Relaxed structures from a DFT study of these cases:
- a Ga vacancy near the interface of amorphous SiO2 on amorphous InGaZnO4
- a Ga vacancy with added H near the interface of amorphous SiO2 on amorphous InGaZnO4

They can include metastable forms and reference structures, such as a clean host or a free molecule. Learned potentials proposed many of the starting structures, and made any amorphous part.

A periodic cell (Ga19HIn20O150Si35Zn20, charge +1, net moment 1 μB), relaxed in r2SCAN:
245
Lattice="11 0 0 0 11 0 0 0 26.3236" pbc="T T T"
O 6.85 4.546 0.041
Si 9.269 10.126 0.119
O 7.573 9.998 0.211
O 6.659 1.912 0.426
O 4.59 10.321 0.378
O 9.704 0.589 0.508
O 4.585 3.792 0.579
Zn 0.44 5.811 0.611
O 1.529 7.496 0.562
Zn 8.782 2.196 0.685
O 2.034 2.589 0.74
Ga 6.25 0.182 0.791
O 1.879 10.453 0.818
In 5.411 5.823 0.943
O 9.548 6.028 1.094
O 6.737 7.438 1.181
O 9.966 9.068 1.171
Zn 2.957 3.975 1.937
Ga 0.827 8.851 1.888
In 8.696 7.596 2.06
In 1.732 1.101 2.181
O 9.066 3.199 2.3
O 1.033 4.837 2.287
Zn 4.475 9.538 2.491
O 6.081 10.934 2.587
O 4.308 5.493 2.692
O 2.488 8.57 2.864
Ga 10.647 3.75 2.994
O 3.399 0.042 3.199
O 6.045 3.02 3.176
O 10.778 7.611 3.18
O 0.616 10.425 3.178
O 3.148 2.641 3.355
O 0.525 2.214 3.572
Zn 3.529 7.091 3.602
Zn 7.866 2.604 3.659
In 4.936 1.371 3.809
Ga 5.578 4.66 3.82
O 8.102 8.655 3.829
O 7.084 5.756 4.02
Zn 0.7 6.061 3.968
O 5.006 8.339 3.982
Zn 7.257 10.403 4.098
Ga 2.172 9.995 4.167
O 8.499 0.879 4.416
O 10.241 4.708 4.597
In 10.632 0.689 4.746
Zn 6.64 7.532 4.676
O 2.385 6.265 4.925
In 9.909 8.337 4.959
Ga 2.476 2.351 5.052
O 1.859 0.644 5.41
O 5.733 10.995 5.353
O 4.843 4.822 5.497
O 7.322 3.23 5.631
O 4.311 2.191 5.748
In 8.267 5.161 5.68
O 2.715 9.11 5.688
Zn 4.806 9.223 5.835
O 10.841 9.907 5.851
O 1.878 3.684 6.199
Ga 3.155 5.074 6.224
O 0.226 7.094 6.175
Zn 10.882 3.795 6.324
O 8.615 7.227 6.268
O 10.184 1.967 6.398
In 8.051 1.386 6.521
Ga 1.949 7.627 6.502
O 6.114 7.919 6.64
Ga 5.622 3.549 6.716
Ga 4.715 0.814 7.002
O 8.264 10.328 6.986
In 2.077 10.574 7.307
O 9.515 4.877 7.405
O 3.169 6.51 7.393
Ga 7.627 8.655 7.535
O 6.694 4.961 7.595
O 4.333 10.103 7.597
O 6.126 1.812 7.651
Ga 10.13 6.741 7.656
Zn 10.094 9.98 7.685
O 4.06 4.041 7.89
Zn 5.378 6.589 7.925
O 3.083 1.288 8.04
O 1.67 8.658 8.198
Zn 10.455 1.778 8.433
Ga 2.572 2.982 8.442
O 0.422 0.109 8.5
O 8.498 2.219 8.518
O 9.369 8.269 8.501
O 0.735 3.267 8.747
Ga 8.01 4.128 8.719
O 0.464 6.165 8.859
O 6.96 9.077 9.249
In 2.366 7.003 9.424
O 4.531 7.521 9.434
Ga 6.758 1.546 9.479
Ga 10.844 4.637 9.671
In 4.921 9.551 9.653
Zn 4.864 4.276 9.802
O 6.638 3.371 9.944
Zn 1.037 9.64 10.001
O 5.316 0.555 10.118
O 9.056 4.731 10.094
O 3.294 2.995 10.235
O 6.035 5.928 10.362
In 8.608 9.011 10.529
O 3.356 5.611 10.674
O 2.953 10.062 10.653
O 10.314 10.222 10.714
In 3.335 1.058 10.941
O 7.815 0.91 10.974
H 8.922 6.317 11.013
O 1.461 7.993 11.139
O 9.82 2.37 11.33
O 0.614 4.851 11.348
Zn 2.432 4.133 11.537
Ga 4.732 6.584 11.515
O 9.239 7.137 11.459
Ga 10.651 0.748 11.727
In 7.839 3.039 11.768
O 1.356 1.463 11.889
O 4.756 8.369 12.043
O 5.83 2.568 12.44
In 0.285 6.77 12.387
O 7.575 9.267 12.375
Zn 10.707 3.701 12.583
In 2.743 8.905 12.737
O 7.497 4.866 12.831
Zn 7.972 0.184 12.975
O 3.722 1.05 13.027
O 4.577 5.573 13.161
Zn 8.497 7.754 13.323
O 9.928 10.955 13.279
O 2.22 6.779 13.43
Ga 5.846 9.14 13.421
O 6.082 0.04 13.492
Si 5.242 1.45 13.51
O 2.449 4.056 13.473
O 10.187 5.382 13.601
O 10.366 8.292 13.572
O 1.335 10.081 13.737
O 8.269 2.08 13.773
In 1.939 1.847 13.947
Si 3.097 5.502 13.94
O 10.89 2.553 14.08
Si 10.779 9.781 14.07
In 5.914 4.084 14.169
O 6.8 7.794 14.366
O 4.156 9.219 14.454
Si 9.45 2.425 14.85
O 5.191 2.298 14.868
Si 9.755 5.334 15.174
O 9.055 3.9 15.441
O 3.4 5.553 15.516
O 8.698 6.547 15.452
O 6.316 5.385 15.61
Si 7.07 6.77 15.638
O 10.264 9.9 15.607
O 2.166 2.011 15.911
Si 4.097 9.688 16.033
O 9.651 1.416 16.081
O 0.063 5.503 16.097
O 5.4 10.607 16.261
O 2.766 10.51 16.425
O 7.88 10.645 16.641
Si 9.47 10.896 16.608
O 6.679 7.483 17.032
O 4.225 8.445 17.048
Si 2.511 0.99 17.086
O 4.446 3.72 17.067
Si 3.608 5.084 17.058
Si 6.495 0.158 17.302
O 6.352 1.77 17.448
Si 0.572 5.414 17.625
O 2.114 4.918 17.683
Si 5.272 7.511 17.854
O 3.817 1.385 17.975
Si 4.986 2.499 17.96
O 4.485 6.108 17.958
O 10.043 10.68 18.094
O 1.308 0.959 18.159
O 0.476 6.914 18.245
O 10.603 4.439 18.484
O 6.326 10.556 18.801
Si 10.976 0.655 18.984
O 10.091 1.981 19.268
O 5.692 8.07 19.326
O 5.304 3.07 19.449
O 2.487 8.019 19.595
Si 1.022 7.327 19.699
Si 10.349 3.484 19.765
Si 5.744 9.587 19.941
O 4.198 9.893 20.332
O 0.358 10.979 20.391
O 3.105 4.12 20.46
O 0.038 8.367 20.456
O 1.167 5.989 20.588
O 0.656 3.446 20.716
Si 4.674 3.854 20.692
O 9.099 4.007 20.679
O 5.333 5.324 20.917
Si 3.221 8.726 20.862
Si 1.715 4.577 21.119
Si 0.532 9.672 21.301
O 6.553 9.744 21.33
O 3.981 7.572 21.724
O 2.071 9.425 21.756
O 4.876 2.995 22.048
Si 4.995 6.376 22.098
Si 8.768 3.931 22.259
O 7.472 3.015 22.538
O 6.411 7.012 22.51
O 1.871 4.746 22.717
O 10.709 9.868 22.659
Si 6.625 10.361 22.842
O 5.965 0.834 22.929
O 8.489 5.407 22.922
O 8.851 8.047 22.878
Si 6.035 2.433 23.016
O 10.084 3.412 23.044
O 8.211 10.598 23.125
Si 7.831 6.856 23.218
O 4.35 5.532 23.356
Si 9.354 9.505 23.409
Si 2.892 5.056 23.914
O 5.965 9.42 23.972
O 5.723 2.92 24.538
Si 10.51 3.438 24.607
O 0.681 2.341 24.823
O 2.922 3.684 24.797
O 2.377 6.338 24.787
O 7.596 6.873 24.843
O 9.645 9.497 24.998
O 2.952 0.932 25.234
O 10.865 4.929 25.209
O 2.82 9.1 25.156
Si 2.178 2.384 25.449
O 9.092 3.181 25.397
In 8.694 5.277 25.736
In 6.266 8.399 25.676
Si 2.744 7.577 25.766
Si 3.046 10.482 26.002
Si 5.892 3.231 26.109
O 4.308 7.321 26.265

A periodic cell (Ga19HIn20O150Si35Zn20, net moment 2 μB), relaxed in r2SCAN:
245
Lattice="11 0 0 0 11 0 0 0 26.3236" pbc="T T T"
O 6.874 4.556 0.018
Si 9.311 10.1 0.101
O 4.729 10.308 0.121
O 7.617 9.983 0.169
O 9.745 0.574 0.443
O 6.711 1.908 0.416
O 1.553 7.489 0.535
Zn 8.832 2.174 0.649
O 4.631 3.774 0.584
Zn 0.456 5.8 0.597
Ga 6.282 0.172 0.743
O 2.156 2.527 0.748
O 2.067 10.44 0.832
In 5.415 5.816 0.948
O 9.554 6.046 1.018
O 6.67 7.48 1.167
O 10.003 9.063 1.173
In 8.658 7.595 1.944
Ga 0.931 8.768 1.905
Zn 3.021 3.903 1.994
In 1.903 1.036 2.22
O 9.064 3.257 2.219
O 1.081 4.768 2.213
O 6.09 10.816 2.512
O 4.345 5.43 2.708
Zn 4.638 9.417 2.699
O 2.709 8.492 2.841
Ga 10.701 3.661 2.902
O 10.956 7.527 3.104
O 6.031 2.886 3.187
O 0.743 10.288 3.173
O 3.527 10.964 3.328
O 0.479 2.069 3.367
Zn 7.891 2.547 3.544
O 3.171 2.565 3.454
Zn 3.681 7.026 3.737
O 8.174 8.568 3.721
Ga 5.609 4.555 3.821
Zn 0.824 5.961 3.903
Zn 7.425 10.321 3.903
In 5.062 1.238 4.02
O 7.067 5.682 3.981
O 5.145 8.252 4.237
Ga 2.271 9.874 4.167
O 8.581 0.858 4.276
O 10.374 4.605 4.526
In 10.674 0.652 4.688
In 9.982 8.226 4.828
O 2.443 6.178 4.936
Zn 6.833 7.445 4.912
Ga 2.591 2.245 5.182
O 6.16 10.902 5.297
O 1.788 0.595 5.428
O 4.819 4.623 5.483
In 8.418 5.017 5.494
O 7.347 3.197 5.575
O 2.697 9.048 5.723
O 10.57 9.894 5.809
O 4.281 1.906 5.935
O 8.633 7.049 5.977
Zn 5.02 9.325 5.962
O 0.215 7.062 6.142
O 10.169 1.943 6.313
O 1.929 3.596 6.286
Zn 10.938 3.739 6.322
Ga 3.197 5.029 6.287
In 7.992 1.301 6.384
Ga 1.921 7.573 6.524
Ga 5.706 3.572 6.781
O 6.213 7.934 6.909
O 9.539 4.825 7.341
In 2.081 10.549 7.287
O 2.958 6.391 7.467
O 8.176 10.546 7.491
Ga 4.609 0.981 7.648
O 6.2 1.885 7.613
O 6.737 4.952 7.644
Ga 10.037 6.707 7.564
O 4.287 10.174 7.587
Zn 10.069 9.937 7.691
Ga 7.527 8.848 7.8
O 4.099 3.981 7.928
O 1.594 8.681 8.186
O 2.885 1.312 8.326
Zn 10.47 1.76 8.332
O 9.236 8.219 8.395
O 0.404 0.087 8.457
O 8.566 2.21 8.461
Ga 2.515 3.109 8.484
Zn 5.736 6.567 8.465
Ga 8.056 4.078 8.684
O 0.683 3.313 8.766
O 0.328 6.255 8.877
Ga 6.96 1.465 9.411
In 2.276 7.035 9.419
O 4.383 7.614 9.444
O 6.878 9.019 9.536
O 5.246 0.649 9.722
Ga 10.789 4.698 9.662
In 4.826 9.569 9.76
O 6.71 3.253 9.895
Zn 4.954 4.157 9.919
Zn 1.004 9.679 9.972
O 9.012 4.769 10.074
O 3.275 3.114 10.29
O 5.997 5.765 10.424
O 3.209 5.741 10.74
In 8.583 9.129 10.69
O 2.906 10.138 10.688
O 10.299 10.274 10.714
In 3.197 1.146 10.868
O 7.842 0.831 10.995
H 8.828 6.402 11.024
O 1.387 8.074 11.15
O 9.721 2.413 11.355
O 0.539 4.896 11.354
Ga 4.708 6.655 11.372
O 9.168 7.198 11.494
Zn 2.382 4.245 11.573
Ga 10.576 0.806 11.732
In 7.76 3.133 11.742
O 1.267 1.549 11.863
O 4.733 8.444 12.021
O 5.757 2.577 12.337
In 0.23 6.826 12.377
O 7.56 9.331 12.529
Zn 10.623 3.758 12.576
O 7.38 4.95 12.736
In 2.692 8.937 12.729
O 3.635 1.119 12.957
Zn 7.9 0.275 13.06
O 4.48 5.684 13.142
O 9.879 0.01 13.288
Si 5.153 1.52 13.445
Zn 8.445 7.747 13.4
Ga 5.795 9.177 13.434
O 5.978 0.101 13.468
O 2.376 4.137 13.506
O 2.122 6.866 13.484
O 10.166 5.434 13.612
O 10.315 8.347 13.577
O 1.293 10.141 13.722
O 8.199 2.149 13.793
In 1.887 1.928 13.918
Si 3.031 5.595 13.946
In 5.809 4.201 14.026
O 10.829 2.604 14.071
Si 10.743 9.834 14.063
O 6.697 7.798 14.392
O 4.096 9.242 14.452
O 5.093 2.413 14.774
Si 9.394 2.483 14.854
Si 9.72 5.383 15.172
O 8.644 6.592 15.423
O 9.035 3.952 15.469
O 3.358 5.625 15.526
O 6.293 5.354 15.588
Si 7.004 6.759 15.631
O 10.256 9.956 15.613
O 2.114 2.014 15.891
Si 4.051 9.705 16.026
O 9.604 1.468 16.085
O 0.014 5.575 16.114
O 5.355 10.631 16.229
O 2.723 10.516 16.446
O 7.845 10.67 16.591
Si 9.435 10.943 16.594
Si 3.564 5.112 17.048
O 6.644 7.448 17.048
O 4.208 8.467 17.044
Si 2.466 1.009 17.073
O 4.401 3.75 17.059
Si 6.461 0.182 17.255
O 6.31 1.792 17.389
Si 0.542 5.447 17.627
O 2.071 4.916 17.673
Si 4.954 2.521 17.926
Si 5.236 7.52 17.857
O 3.778 1.412 17.955
O 4.427 6.13 17.973
O 9.98 10.729 18.094
O 1.264 0.99 18.152
O 0.495 6.943 18.26
O 10.564 4.484 18.492
O 6.308 10.578 18.754
Si 10.935 0.685 18.982
O 10.057 2.015 19.284
O 5.673 8.094 19.319
O 5.312 3.066 19.419
O 2.52 8.057 19.597
Si 1.066 7.341 19.706
Si 10.326 3.521 19.769
Si 5.761 9.614 19.915
O 3.103 4.043 20.446
O 4.23 9.932 20.356
O 0.329 10.985 20.375
O 0.072 8.364 20.471
O 1.244 5.997 20.578
O 0.643 3.469 20.698
Si 4.681 3.837 20.671
O 9.098 4.059 20.705
O 5.285 5.332 20.873
Si 3.25 8.761 20.87
Si 1.736 4.562 21.105
Si 0.546 9.689 21.294
O 6.623 9.779 21.27
O 4.002 7.601 21.73
O 2.091 9.473 21.743
O 4.928 2.995 22.03
Si 4.999 6.378 22.073
Si 8.797 3.939 22.29
O 6.448 6.965 22.441
O 7.511 3.005 22.551
O 1.895 4.715 22.702
O 10.727 9.866 22.653
Si 6.664 10.352 22.802
O 6.001 0.825 22.916
O 8.869 8.031 22.861
Si 6.069 2.424 23.015
O 10.131 3.409 23.034
O 8.509 5.394 23.009
O 8.243 10.586 23.125
Si 7.829 6.865 23.23
O 4.363 5.535 23.333
Si 9.379 9.484 23.407
Si 2.908 5.052 23.902
O 5.999 9.352 23.864
O 5.749 2.907 24.534
Si 10.552 3.438 24.603
O 2.367 6.344 24.738
O 2.954 3.691 24.798
O 7.564 6.909 24.842
O 0.721 2.351 24.851
O 9.695 9.451 24.985
O 2.831 9.088 25.104
O 2.977 0.922 25.159
O 10.894 4.934 25.187
O 9.122 3.178 25.365
Si 2.233 2.372 25.453
In 8.702 5.277 25.667
Si 2.754 7.573 25.726
In 6.188 8.451 25.659
Si 3.137 10.476 25.93
Si 5.933 3.225 26.107
O 4.309 7.284 26.21

A periodic cell (Ga19HIn20O150Si35Zn20, charge -1, net moment 1 μB), relaxed in r2SCAN:
245
Lattice="11 0 0 0 11 0 0 0 26.3236" pbc="T T T"
Si 9.327 10.085 0.088
O 4.761 10.304 0.087
O 7.633 9.968 0.156
O 9.758 0.563 0.411
O 6.73 1.892 0.393
O 1.565 7.476 0.533
Zn 8.843 2.16 0.644
O 4.65 3.75 0.58
Zn 0.461 5.785 0.612
Ga 6.302 0.159 0.748
O 2.175 2.507 0.753
O 2.109 10.439 0.828
In 5.427 5.799 0.95
O 9.556 6.033 1.004
O 6.68 7.463 1.15
O 10.021 9.05 1.157
In 8.672 7.588 1.929
Ga 0.952 8.735 1.926
Zn 3.013 3.885 2.011
In 1.928 1.01 2.235
O 9.058 3.223 2.224
O 1.076 4.732 2.208
O 6.108 10.79 2.509
O 4.331 5.396 2.689
Zn 4.663 9.392 2.732
Ga 10.707 3.61 2.897
O 2.722 8.467 2.851
O 10.964 7.488 3.088
O 6.035 2.834 3.172
O 0.774 10.265 3.156
O 3.546 10.937 3.337
O 0.47 2.013 3.351
O 3.175 2.547 3.482
Zn 7.897 2.479 3.554
Zn 3.692 6.997 3.741
O 8.198 8.564 3.692
Ga 5.592 4.502 3.797
O 7.054 5.619 3.915
Zn 0.81 5.921 3.931
Zn 7.437 10.3 3.929
In 5.074 1.207 4.044
O 5.171 8.203 4.227
Ga 2.279 9.854 4.187
O 8.603 0.815 4.3
O 10.387 4.537 4.519
In 10.693 0.608 4.71
In 9.988 8.181 4.824
O 2.456 6.129 4.918
Zn 6.865 7.402 4.865
Ga 2.642 2.22 5.228
O 6.147 10.861 5.294
O 1.837 0.57 5.434
In 8.408 4.943 5.428
O 4.817 4.583 5.464
O 7.34 3.12 5.567
O 2.767 9.008 5.721
O 10.755 9.801 5.756
O 8.628 6.961 5.856
O 4.342 1.909 5.984
Zn 5.042 9.301 5.985
O 0.245 6.976 6.104
O 10.177 1.888 6.334
O 1.932 3.566 6.312
Zn 10.937 3.68 6.339
Ga 3.204 5.001 6.281
In 8.001 1.267 6.455
Ga 1.935 7.548 6.519
Ga 5.676 3.476 6.754
O 6.265 7.923 6.867
O 9.509 4.759 7.282
O 8.312 10.41 7.284
In 2.149 10.505 7.296
O 3.025 6.387 7.445
Ga 10.09 6.59 7.545
O 6.701 4.896 7.596
Zn 10.172 9.799 7.64
O 4.321 10.15 7.634
O 6.238 1.862 7.702
Ga 4.657 0.95 7.79
Ga 7.594 8.801 7.809
O 4.086 3.962 7.925
Zn 5.685 6.558 8.239
O 1.611 8.619 8.164
O 2.889 1.301 8.332
O 9.294 8.11 8.26
O 0.443 0.023 8.4
Zn 10.469 1.675 8.351
O 8.581 2.187 8.526
Ga 2.487 3.093 8.488
Ga 8.059 4.051 8.623
O 0.653 3.246 8.797
O 0.39 6.101 8.82
O 4.431 7.604 9.324
In 2.267 6.984 9.421
O 6.936 9.093 9.506
Ga 6.967 1.493 9.65
O 5.202 0.678 9.773
Zn 4.926 4.206 9.845
Ga 10.784 4.615 9.758
O 6.726 3.344 9.948
In 4.895 9.544 9.864
O 8.977 4.878 9.985
Zn 1.006 9.707 9.997
O 3.26 3.133 10.283
O 5.913 5.974 10.279
H 8.994 6.633 10.634
O 3.289 5.716 10.71
O 2.93 10.131 10.697
O 10.347 10.402 10.68
In 3.172 1.156 10.852
In 8.504 9.459 10.859
O 7.89 0.608 10.976
O 1.412 8.08 11.102
O 9.203 7.325 11.296
O 9.818 2.731 11.417
O 0.586 5.013 11.364
Ga 4.682 6.608 11.543
Ga 10.449 1.002 11.629
Zn 2.407 4.255 11.602
O 1.242 1.548 11.822
In 7.914 3.542 11.754
O 4.687 8.429 12.014
O 5.911 2.619 12.346
In 0.148 6.929 12.35
O 7.429 9.012 12.556
In 2.64 8.977 12.728
Zn 10.899 3.852 12.767
O 7.276 5.235 12.752
O 3.685 1.186 12.909
Zn 7.859 7.102 12.877
Zn 7.843 0.573 12.987
O 9.777 0.109 13.191
O 4.447 5.648 13.184
O 6.015 0.124 13.449
Si 5.204 1.577 13.413
O 2.243 4.234 13.513
O 2.13 6.949 13.469
O 10.373 8.469 13.461
Ga 5.794 9.176 13.483
O 10.154 5.524 13.625
O 1.252 10.343 13.71
O 8.223 2.368 13.798
In 1.788 1.555 13.905
Si 2.967 5.634 13.963
Si 10.661 9.938 13.966
In 5.925 4.229 14.073
O 10.88 2.57 14.173
O 4.037 9.334 14.428
O 6.44 7.692 14.46
O 5.151 2.438 14.761
Si 9.414 2.582 14.892
Si 9.71 5.507 15.187
O 9.121 4.045 15.536
O 3.315 5.677 15.542
O 8.598 6.654 15.459
O 10.22 10.078 15.532
O 6.31 5.317 15.71
Si 6.969 6.762 15.681
O 2.205 1.955 15.82
Si 4.022 9.707 16.027
O 9.485 1.541 16.121
O 0.018 5.715 16.119
O 5.319 10.64 16.24
O 2.695 10.482 16.518
O 7.813 10.663 16.613
Si 9.391 10.993 16.564
Si 3.534 5.131 17.046
O 4.199 8.441 17.004
Si 2.473 1.012 17.069
O 4.35 3.756 17.054
O 6.642 7.448 17.119
Si 6.432 0.193 17.257
O 6.29 1.804 17.386
Si 0.527 5.5 17.623
O 2.042 4.931 17.68
Si 4.935 2.54 17.914
Si 5.21 7.52 17.866
O 3.77 1.42 17.974
O 4.391 6.134 17.997
O 1.245 1.069 18.12
O 9.983 10.758 18.05
O 0.501 6.977 18.299
O 10.541 4.527 18.479
O 6.273 10.599 18.764
Si 10.925 0.716 18.944
O 10.043 2.038 19.276
O 5.599 8.119 19.337
O 5.311 3.101 19.4
O 2.523 8.095 19.632
Si 10.314 3.549 19.745
Si 1.077 7.364 19.738
Si 5.738 9.635 19.925
O 0.338 10.998 20.329
O 3.097 4.039 20.445
O 4.224 9.977 20.413
O 0.072 8.378 20.502
O 1.268 6.025 20.614
O 0.632 3.498 20.677
Si 4.68 3.86 20.656
O 9.093 4.076 20.701
O 5.258 5.365 20.864
Si 3.245 8.798 20.909
Si 1.736 4.569 21.105
Si 0.538 9.726 21.285
O 6.63 9.777 21.265
O 3.994 7.633 21.771
O 2.076 9.513 21.767
O 4.947 3.017 22.012
Si 4.99 6.397 22.078
Si 8.806 3.942 22.286
O 6.45 6.963 22.439
O 7.526 3.001 22.55
O 10.697 9.926 22.628
O 1.899 4.69 22.706
O 8.871 8.041 22.841
Si 6.65 10.351 22.798
O 5.99 0.827 22.891
Si 6.074 2.426 22.999
O 10.141 3.412 23.028
O 8.516 5.398 23.006
O 8.223 10.59 23.146
Si 7.835 6.872 23.221
O 4.362 5.537 23.331
Si 9.372 9.495 23.397
Si 2.909 5.048 23.902
O 5.982 9.349 23.854
O 5.752 2.897 24.52
Si 10.566 3.436 24.599
O 2.367 6.347 24.725
O 0.738 2.351 24.848
O 2.963 3.694 24.808
O 7.578 6.919 24.832
O 9.709 9.437 24.969
O 2.995 0.921 25.145
O 2.846 9.081 25.099
O 10.908 4.932 25.18
O 9.138 3.172 25.361
Si 2.249 2.366 25.458
In 8.709 5.273 25.651
Si 2.762 7.566 25.723
In 6.185 8.45 25.656
Si 3.163 10.473 25.92
Si 5.946 3.21 26.095
O 4.316 7.266 26.201
O 6.881 4.548 26.314

A periodic cell (Ga19HIn20O150Si35Zn20), relaxed in r2SCAN:
245
Lattice="11 0 0 0 11 0 0 0 26.3236" pbc="T T T"
O 6.843 4.545 0.027
Si 9.281 10.115 0.114
O 7.585 9.983 0.198
O 4.626 10.299 0.332
O 6.663 1.902 0.414
O 9.701 0.582 0.504
O 4.592 3.777 0.59
Zn 0.441 5.799 0.626
O 1.532 7.481 0.562
Zn 8.783 2.188 0.703
O 2.063 2.562 0.748
Ga 6.263 0.17 0.791
O 1.92 10.44 0.82
In 5.41 5.809 0.974
O 9.547 6.032 1.085
O 6.723 7.432 1.174
O 9.986 9.053 1.153
Ga 0.847 8.815 1.911
Zn 2.962 3.946 1.971
In 8.69 7.6 2.042
In 1.765 1.07 2.196
O 9.035 3.224 2.295
O 1.039 4.809 2.281
Zn 4.52 9.494 2.544
O 6.091 10.905 2.58
O 4.299 5.458 2.714
O 2.528 8.53 2.872
Ga 10.643 3.719 2.981
O 3.428 -0.001 3.213
O 6.04 2.984 3.193
O 10.814 7.578 3.174
O 0.644 10.379 3.168
O 3.139 2.598 3.386
O 0.476 2.153 3.493
Zn 7.868 2.593 3.676
Zn 3.559 7.063 3.663
In 4.956 1.329 3.844
Ga 5.583 4.629 3.841
O 8.136 8.68 3.766
O 7.079 5.731 3.982
Zn 0.728 6.026 3.972
O 5.058 8.286 4.011
Zn 7.277 10.39 4.112
Ga 2.186 9.958 4.178
O 8.502 0.878 4.422
O 10.268 4.686 4.579
In 10.638 0.658 4.73
Zn 6.731 7.523 4.735
In 9.92 8.301 4.949
O 2.39 6.238 4.97
Ga 2.531 2.309 5.112
O 1.869 0.612 5.402
O 5.767 10.959 5.358
O 4.85 4.778 5.517
In 8.301 5.159 5.629
O 7.333 3.234 5.657
O 2.726 9.064 5.694
O 4.343 2.144 5.784
Zn 4.823 9.214 5.845
O 10.875 9.868 5.817
O 8.497 7.25 6.094
O 1.885 3.663 6.194
O 0.212 7.064 6.22
Zn 10.895 3.785 6.338
Ga 3.177 5.035 6.269
O 10.214 1.954 6.35
In 8.065 1.371 6.548
Ga 1.953 7.59 6.536
O 6.084 7.919 6.685
Ga 5.649 3.535 6.766
O 8.302 10.29 6.946
Ga 4.731 0.804 7.093
In 2.102 10.525 7.31
O 9.519 4.907 7.354
O 3.222 6.495 7.421
Ga 7.638 8.626 7.513
O 6.674 4.981 7.63
O 4.323 10.077 7.608
O 6.168 1.778 7.698
Zn 10.118 9.914 7.654
Ga 10.237 6.659 7.765
O 4.053 3.996 7.906
Zn 5.344 6.583 7.923
O 3.065 1.271 8.039
O 1.695 8.598 8.22
Zn 10.481 1.743 8.373
O 9.367 8.184 8.439
O 0.431 0.066 8.451
O 8.576 2.267 8.471
Ga 2.558 2.959 8.471
O 0.728 3.232 8.732
Ga 8.038 4.116 8.672
O 0.557 6.034 8.906
O 6.987 9.113 9.221
In 2.453 6.933 9.473
Ga 6.753 1.485 9.619
O 4.654 7.45 9.55
In 4.926 9.508 9.684
Ga 10.867 4.509 9.817
O 6.644 3.362 9.879
Zn 4.882 4.102 9.902
O 9.057 4.804 10.031
Zn 1.037 9.626 10.012
O 5.226 0.532 10.074
O 3.228 2.961 10.269
In 8.594 9.088 10.525
O 3.628 5.504 10.647
O 2.933 10.016 10.668
O 10.307 10.264 10.652
In 3.298 1.017 10.943
O 7.947 1.038 10.957
H 8.894 6.39 10.966
O 1.496 7.96 11.115
O 10.06 2.696 11.333
O 6.531 5.765 11.254
O 0.755 4.952 11.368
O 9.238 7.194 11.422
Ga 4.892 6.617 11.542
Ga 10.511 0.902 11.57
Zn 2.564 4.179 11.625
In 7.986 3.163 11.662
O 1.319 1.312 11.851
O 4.767 8.422 12.054
O 5.774 2.577 12.343
O 7.181 5.09 12.406
In 0.259 6.821 12.365
O 7.537 9.309 12.35
In 2.739 8.927 12.728
Zn 7.887 0.311 12.803
Zn 0.04 3.775 12.765
O 3.7 1.015 13.024
O 9.871 0.058 13.172
O 4.46 5.718 13.228
Zn 8.451 7.792 13.271
Ga 5.842 9.211 13.42
O 6.078 0.1 13.523
Si 5.21 1.503 13.475
O 2.316 4.237 13.517
O 2.132 6.951 13.526
O 10.323 8.386 13.483
O 10.23 5.437 13.606
O 8.268 2.268 13.667
O 1.281 10.164 13.77
In 1.774 1.376 13.937
In 5.823 4.169 13.941
Si 2.995 5.645 14.002
Si 10.678 9.878 13.983
O 10.918 2.499 14.16
O 6.779 7.852 14.372
O 4.115 9.268 14.457
O 5.191 2.398 14.8
Si 9.417 2.494 14.805
Si 9.771 5.395 15.162
O 9.096 3.961 15.445
O 8.705 6.606 15.412
O 6.369 5.355 15.45
O 10.16 9.981 15.52
O 3.319 5.681 15.582
Si 7.065 6.762 15.581
O 2.21 1.903 15.812
O 9.456 1.461 16.041
Si 4.063 9.678 16.046
O 0.061 5.566 16.116
O 5.33 10.64 16.281
O 2.72 10.445 16.515
Si 9.377 10.939 16.562
O 7.809 10.609 16.681
O 4.391 3.747 17.038
O 6.673 7.387 17.022
O 4.247 8.414 17.024
Si 2.496 0.976 17.072
Si 3.56 5.115 17.076
Si 6.438 0.182 17.31
O 6.316 1.796 17.428
Si 0.543 5.425 17.642
O 2.079 4.918 17.731
Si 5.278 7.483 17.848
Si 4.949 2.532 17.924
O 3.786 1.41 17.966
O 4.463 6.1 18.003
O 10.028 10.72 18.02
O 1.272 1.04 18.125
O 0.438 6.915 18.284
O 10.569 4.439 18.488
O 6.266 10.604 18.821
Si 10.95 0.673 18.939
O 10.053 1.978 19.282
O 5.704 8.085 19.304
O 5.276 3.103 19.416
O 2.461 8.001 19.621
Si 0.993 7.315 19.732
Si 10.328 3.482 19.768
Si 5.72 9.593 19.936
O 4.172 9.879 20.337
O 0.358 10.955 20.323
O 3.092 4.128 20.475
O 0.009 8.356 20.484
O 1.136 5.982 20.627
O 0.643 3.435 20.709
Si 4.665 3.866 20.678
O 9.091 4.012 20.697
O 5.322 5.336 20.912
Si 3.198 8.719 20.878
Si 1.696 4.564 21.132
Si 0.51 9.683 21.283
O 6.532 9.743 21.327
O 3.971 7.575 21.742
O 2.044 9.431 21.76
O 4.889 2.997 22.026
Si 4.987 6.375 22.104
Si 8.768 3.93 22.277
O 6.407 7.002 22.517
O 7.475 3.008 22.554
O 10.672 9.918 22.625
O 1.856 4.715 22.732
Si 6.6 10.355 22.841
O 5.945 0.832 22.926
O 8.489 5.407 22.939
O 8.847 8.052 22.874
Si 6.028 2.431 23.014
O 10.085 3.408 23.056
O 8.183 10.596 23.132
Si 7.829 6.861 23.228
O 4.339 5.519 23.349
Si 9.341 9.516 23.401
Si 2.885 5.042 23.919
O 5.943 9.405 23.961
O 5.71 2.917 24.534
Si 10.516 3.431 24.621
O 0.688 2.335 24.835
O 2.928 3.673 24.804
O 2.37 6.331 24.777
O 7.599 6.886 24.85
O 9.663 9.508 24.982
O 2.961 0.918 25.22
O 10.869 4.923 25.216
O 2.827 9.082 25.15
O 9.098 3.173 25.408
Si 2.191 2.368 25.459
In 8.69 5.272 25.737
In 6.235 8.402 25.683
Si 2.744 7.563 25.767
Si 3.071 10.467 25.995
Si 5.891 3.223 26.108
O 4.304 7.291 26.261
